Crystal record: Ru2ZnAl3 (Cmmm)

Ru2ZnAl3 was derived from Ru2AuAl3 (Cmmm; itself a constructed crystal) by replacing Au by Zn.

We optimised the atoms and lattice with plane-wave r2SCAN in our DFT code, keeping the symmetry. For comparison we relaxed it with PBEsol (our DFT code).

Computing times, on virtual CPUs of a shared AMD EPYC server
Method | k-points | One run
r2SCAN (our DFT code) | 9×9×11 | 54 s on 1 CPU
PBEsol (our DFT code) | 9×9×11 | 34 s on 1 CPU
r2SCAN-L (VASP) | 9×9×11 | not given
LAK (VASP) | 9×9×11 | not given
HSE06 (our DFT code) | 7×7×9 | 36 s on 4 CPUs
PBEsol+DMFT (w2dynamics) | 12×8×8 | not given
One run is the wall time to compute the 6-atom cell from scratch, at fixed geometry with those k-points, plus any analysis of its bands, orbitals and charges, which differs between methods. DMFT's k-points and times are for primitive cells, which can have fewer atoms, and one run covers its bands and all the iterations of its loop.

A machine-learned potential finds that this structure, once disturbed, distorts and gains at least 6 meV per atom. The plasma energy is the unscreened one, from the bands' slopes on the Fermi surface, which was sampled on a fine grid of its own, and not on the k-mesh. It is not the plasmon's energy, which is shifted by transitions between bands. Among metals that have been measured, Drude fits to optical data mostly come within 10% of such values for simple and noble metals. They are up to about 40% lower for transition metals and their compounds, and lower still for strongly correlated ones. The mean over directions is a root mean square. The product ρλ of resistivity and mean free path follows from the Fermi surface alone, which was sampled on a fine grid of its own, and not on the k-mesh. It assumes one mean free path λ for all electrons, and gives neither ρ nor λ by itself. The smaller it is, the less resistivity a thin film's or wire's surfaces add. As a guide to real films it is rough: among metals that have been measured, fits to resistivity against thickness match it for some, and are larger for most, at times tenfold. The mean over directions is a harmonic one.

data_Ru2ZnAl3
_symmetry_space_group_name_H-M 'Cmmm'
_symmetry_Int_Tables_number 65
_cell_length_a 4.174
_cell_length_b 12.664
_cell_length_c 3.074
_cell_angle_alpha 90
_cell_angle_beta 90
_cell_angle_gamma 90
loop_
_atom_site_label
_atom_site_fract_x
_atom_site_fract_y
_atom_site_fract_z
Al1 0 0.5 0.5
Al2 0 0.177 0.5
Ru1 0 0.3408 0
Zn1 0 0 0

Property | r2SCAN | PBEsol
Formation energy (eV/atom) | −0.581 | −0.509
Volume per atom (Å³) | 13.54 | 13.47
Drude plasma energy (mean over directions), in eV | 4.64 | 4.60
Resistivity times mean free path, ρλ (mean over directions), in 10⁻¹⁶ Ω m² | 14.0 | 13.6

It has no band gap in r2SCAN. It has none in HSE06 either. Dynamical mean-field theory (PBEsol+DMFT in w2dynamics; U = 4.7 eV and J = 0.62 eV on Ru d) describes the paramagnet at 600 K. Such results depend on U and J. The paramagnet is a Fermi liquid. It has a mass enhancement of 1.1 and no large unscreened d moment.

At 0 K, PBEsol finds it unstable against strain, though PBEsol in the program VASP finds no imaginary vibration at the zone centre.